Relaxed crystal structures

LiRh2P2 (I4/mmm), relaxed in r2SCAN:
{"group": "I4/mmm", "cell": {"a": 3.936, "c": 9.435}, "sites": [["Li", "2a", 0, 0, 0], ["Rh", "4d", 0, 0.5, 0.25], ["P", "4e", 0, 0, 0.383]]}

PrRu2P2 (I4/mmm), relaxed in r2SCAN:
{"group": "I4/mmm", "cell": {"a": 4.023, "c": 10.671}, "sites": [["Pr", "2a", 0, 0, 0], ["Ru", "4d", 0, 0.5, 0.25], ["P", "4e", 0, 0, 0.3582]]}

NdOs2P2 (I4/mmm), relaxed in r2SCAN:
{"group": "I4/mmm", "cell": {"a": 4.061, "c": 10.427}, "sites": [["Nd", "2a", 0, 0, 0], ["Os", "4d", 0, 0.5, 0.25], ["P", "4e", 0, 0, 0.3605]]}

ThRu2P2 (I4/mmm), relaxed in r2SCAN:
{"group": "I4/mmm", "cell": {"a": 4.064, "c": 9.987}, "sites": [["Th", "2a", 0, 0, 0], ["Ru", "4d", 0, 0.5, 0.25], ["P", "4e", 0, 0, 0.3705]]}

CeRu2P2 (I4/mmm), relaxed in r2SCAN:
{"group": "I4/mmm", "cell": {"a": 4.059, "c": 9.808}, "sites": [["Ce", "2a", 0, 0, 0], ["Ru", "4d", 0, 0.5, 0.25], ["P", "4e", 0, 0, 0.3712]]}

Nd3Ru4Os2P6 (I4/mmm), relaxed in r2SCAN:
{"group": "I4/mmm", "cell": {"a": 4.049, "c": 30.838}, "sites": [["Nd", "2a", 0, 0, 0], ["Nd", "4e", 0, 0, 0.3338], ["Ru", "8g", 0, 0.5, 0.0818], ["Os", "4d", 0, 0.5, 0.25], ["P", "4e", 0, 0, 0.4559], ["P", "4e", 0, 0, 0.119], ["P", "4e", 0, 0, 0.2123]]}

Th3Ru4Os2P6 (I4/mmm), relaxed in r2SCAN:
{"group": "I4/mmm", "cell": {"a": 4.028, "c": 31.739}, "sites": [["Th", "2a", 0, 0, 0], ["Th", "4e", 0, 0, 0.3328], ["Ru", "8g", 0, 0.5, 0.0831], ["Os", "4d", 0, 0.5, 0.25], ["P", "4e", 0, 0, 0.4539], ["P", "4e", 0, 0, 0.1195], ["P", "4e", 0, 0, 0.2128]]}

PrFe2P2 (I4/mmm), relaxed in r2SCAN:
{"group": "I4/mmm", "cell": {"a": 3.801, "c": 11.427}, "sites": [["Pr", "2a", 0, 0, 0], ["Fe", "4d", 0, 0.5, 0.25], ["P", "4e", 0, 0, 0.3595]]}

AmRu2P2 (I4/mmm), relaxed in r2SCAN:
{"group": "I4/mmm", "cell": {"a": 4.015, "c": 10.524}, "sites": [["Am", "2a", 0, 0, 0], ["Ru", "4d", 0, 0.5, 0.25], ["P", "4e", 0, 0, 0.3595]]}

Nd3Ru4Os2P6 (I-4m2), relaxed in r2SCAN:
{"group": "I-4m2", "cell": {"a": 4.042, "c": 31.136}, "sites": [["Nd", "2a", 0, 0, 0], ["Nd", "4e", 0, 0, 0.3334], ["Os", "4f", 0, 0.5, 0.0836], ["Ru", "4f", 0, 0.5, 0.9165], ["Ru", "2c", 0, 0.5, 0.25], ["Ru", "2d", 0, 0.5, 0.75], ["P", "4e", 0, 0, 0.4536], ["P", "4e", 0, 0, 0.1208], ["P", "4e", 0, 0, 0.213]]}

Nd3Ru4Os2P6 (I4/mmm), relaxed in r2SCAN:
{"group": "I4/mmm", "cell": {"a": 4.145, "c": 28.95}, "sites": [["Nd", "2a", 0, 0, 0], ["Nd", "4e", 0, 0, 0.3295], ["Ru", "8g", 0, 0.5, 0.084], ["P", "4d", 0, 0.5, 0.25], ["P", "4e", 0, 0, 0.4521], ["P", "4e", 0, 0, 0.1285], ["Os", "4e", 0, 0, 0.2111]]}
